Relaxed structures: Pm-3m Ni3Ge(100) on Fm-3m TiC(100)

4 cells of Ni3Ge(100) on 5 of TiC(100), with [001] along [01-3]; the film is strained by −2.9% and −2.9% in the plane and +2.9% along its normal. The learned potential PET-MAD placed the film on the substrate, for up to three pairs of terminations. DFT then relaxed up to 6 Å on each side of the interface, with the rest of the substrate held and the rest of the film rigid, and the same atoms of each slab alone.

The interface (30 C, 16 Ge, 48 Ni and 30 Ti atoms), relaxed in r2SCAN+rVV10:
124
Lattice="3.0589 6.1178 0 -6.1178 3.0589 0 0 0 40.32" pbc="T T F"
C -0.001 0 7.455
C -3.06 3.059 7.455
C -0.001 3.059 7.455
C -3.06 6.118 7.455
C -0.001 6.118 7.455
Ti -1.531 1.53 7.555
Ti -4.59 4.589 7.555
Ti -1.531 4.589 7.555
Ti 1.528 4.589 7.555
Ti -1.531 7.648 7.555
Ti -0.001 0.002 9.644
C -1.531 1.529 9.628
Ti -3.06 3.061 9.644
Ti -0.001 3.061 9.644
C -4.59 4.588 9.628
C -1.531 4.588 9.628
C 1.528 4.588 9.628
Ti -3.06 6.12 9.644
Ti -0.001 6.12 9.644
C -1.531 7.647 9.628
Ti -1.531 1.532 11.789
C -3.059 3.058 11.781
C 0 3.058 11.781
Ti -4.589 4.591 11.789
Ti -1.531 4.591 11.789
Ti 1.528 4.591 11.789
C -3.059 6.117 11.781
C 0 6.117 11.781
C 3.059 6.117 11.781
Ti -1.53 7.65 11.789
Ti -0.011 0.011 13.919
Ti -3.048 3.071 13.919
Ti 0 3.06 13.942
Ti -3.07 6.107 13.919
Ti 0.011 6.108 13.919
C -1.526 1.53 13.963
C -4.589 4.592 13.963
C -1.529 4.586 13.963
C 1.526 4.589 13.963
C -1.529 7.648 13.964
Ti -1.529 7.648 15.973
Ti -1.538 1.539 16.076
C -3.066 3.052 16.113
C 0.001 3.059 16.14
Ti -4.597 4.58 16.076
Ti -1.519 4.597 16.076
Ti 1.539 4.579 16.076
C -3.05 6.125 16.113
C -0.007 6.126 16.113
C -3.051 9.169 16.113
Ti -0.03 0.056 18.16
Ti -3.002 3.09 18.16
Ti 0.002 3.059 18.239
Ti -3.113 6.087 18.16
Ti 0.032 6.062 18.16
C -1.541 1.512 18.442
C -4.57 4.575 18.442
C -1.545 4.601 18.442
C 1.544 4.605 18.442
C -1.527 7.647 19.062
Ni -4.456 3.248 20.109
Ni -1.658 5.928 20.109
Ni 0.192 7.517 20.109
Ni -3.246 7.778 20.109
Ni -0.528 1.379 20.254
Ni -1.677 3.589 20.254
Ni 0.533 4.738 20.254
Ni -4.436 5.587 20.254
Ni -1.526 7.647 21.994
Ni 0.003 3.059 22.066
Ni -3.055 4.588 22.051
Ni 1.533 6.117 22.051
Ge -2.28 2.305 22.192
Ge -5.361 3.835 22.193
Ge -0.75 5.343 22.192
Ge -3.831 6.871 22.193
Ni -0.767 1.53 23.925
Ni -3.816 3.05 23.912
Ni -1.526 3.829 23.925
Ni 0.774 4.588 23.925
Ni -4.585 5.347 23.925
Ni -2.295 6.126 23.912
Ni -0.005 6.878 23.912
Ni -3.047 8.416 23.912
Ge -2.291 2.294 25.742
Ni 0.004 3.059 25.742
Ge -5.349 3.824 25.742
Ni -3.055 4.588 25.742
Ge -0.761 5.353 25.742
Ni 1.533 6.118 25.742
Ge -3.82 6.882 25.742
Ni -1.526 7.647 25.742
Ni -0.761 1.529 27.554
Ni -3.82 3.059 27.554
Ni -1.526 3.824 27.554
Ni 0.768 4.588 27.554
Ni -4.585 5.353 27.554
Ni -2.291 6.118 27.554
Ni 0.004 6.882 27.554
Ni -3.055 8.412 27.554
Ge -2.291 2.295 29.345
Ge -5.35 3.824 29.345
Ge -0.761 5.354 29.345
Ge -3.82 6.883 29.345
Ni 0.002 3.06 29.358
Ni -3.057 4.59 29.358
Ni 1.532 6.119 29.358
Ni -1.527 7.648 29.358
Ni -0.76 1.533 31.166
Ni -3.819 3.062 31.166
Ni -1.526 3.827 31.167
Ni 0.769 4.591 31.166
Ni -4.585 5.356 31.167
Ni -2.29 6.121 31.166
Ni 0.003 6.886 31.167
Ni -3.056 8.415 31.167
Ge -2.288 2.297 32.939
Ni 0.005 3.061 32.946
Ge -5.347 3.827 32.939
Ni -3.054 4.59 32.946
Ge -0.759 5.356 32.939
Ni 1.534 6.12 32.946
Ge -3.818 6.886 32.939
Ni -1.525 7.649 32.946

The strained slab of Pm-3m Ni3Ge(100) alone (16 Ge and 48 Ni atoms), relaxed in r2SCAN+rVV10:
64
Lattice="3.0589 6.1178 0 -6.1178 3.0589 0 0 0 25.92" pbc="T T F"
Ni -1.155 1.729 6.604
Ni -3.419 2.861 6.604
Ni -1.324 4.222 6.604
Ni 1.169 4.39 6.604
Ni -4.78 4.957 6.604
Ni -2.685 6.317 6.604
Ni -0.192 6.486 6.604
Ni -2.853 8.81 6.604
Ni 0.006 3.059 8.367
Ni -3.052 4.588 8.366
Ni 1.537 6.118 8.367
Ni -1.523 7.648 8.367
Ge -2.288 2.294 8.543
Ge -5.346 3.824 8.543
Ge -0.758 5.354 8.543
Ge -3.817 6.882 8.543
Ni -0.761 1.53 10.261
Ni -3.814 3.057 10.261
Ni -1.521 3.826 10.261
Ni 0.774 4.587 10.261
Ni -4.583 5.35 10.261
Ni -2.29 6.119 10.261
Ni 0.006 6.879 10.261
Ni -3.051 8.415 10.261
Ge -2.287 2.293 12.084
Ni 0.007 3.058 12.084
Ge -5.346 3.822 12.084
Ni -3.052 4.587 12.084
Ge -0.758 5.352 12.084
Ni 1.536 6.117 12.084
Ge -3.817 6.881 12.084
Ni -1.522 7.646 12.084
Ni -0.758 1.528 13.896
Ni -3.817 3.058 13.896
Ni -1.522 3.823 13.896
Ni 0.772 4.587 13.896
Ni -4.581 5.352 13.896
Ni -2.287 6.117 13.896
Ni 0.007 6.881 13.896
Ni -3.052 8.411 13.896
Ge -2.287 2.294 15.686
Ni 0.005 3.059 15.7
Ge -5.346 3.823 15.686
Ni -3.054 4.588 15.7
Ge -0.758 5.353 15.686
Ni 1.535 6.118 15.7
Ge -3.817 6.882 15.686
Ni -1.524 7.647 15.7
Ni -0.757 1.532 17.507
Ni -3.816 3.061 17.507
Ni -1.523 3.826 17.508
Ni 0.772 4.591 17.507
Ni -4.582 5.355 17.508
Ni -2.287 6.12 17.507
Ni 0.007 6.885 17.508
Ni -3.052 8.414 17.508
Ge -2.285 2.296 19.28
Ni 0.008 3.06 19.287
Ge -5.344 3.826 19.28
Ni -3.051 4.589 19.287
Ge -0.756 5.355 19.28
Ni 1.538 6.119 19.287
Ge -3.815 6.885 19.28
Ni -1.521 7.648 19.287
